Relaxed surfaces of Sb2Se2S (R-3m)

Miller indices refer to the conventional cell with roughly a = 4.0 Å, c = 30.0 Å. A slab's termination, or an adsorbate's site, needn't be the most stable one. Unless it was free, the lattice is the bulk crystal's, which may come from another functional.

A (0001) slab (2 S, 4 Sb and 4 Se atoms), relaxed in r2SCAN+D4:
10
Lattice="3.9853 0 0 -1.9927 3.4514 0 0 0 30.5064" pbc="T T F"
Se 0 0 7.145
Sb 1.993 1.15 8.7
S 0 2.301 10.464
Sb 0 0 12.219
Se 1.993 1.15 13.784
Se 0 2.301 16.723
Sb 0 0 18.287
S 1.993 1.15 20.042
Sb 0 2.301 21.806
Se 0 0 23.362
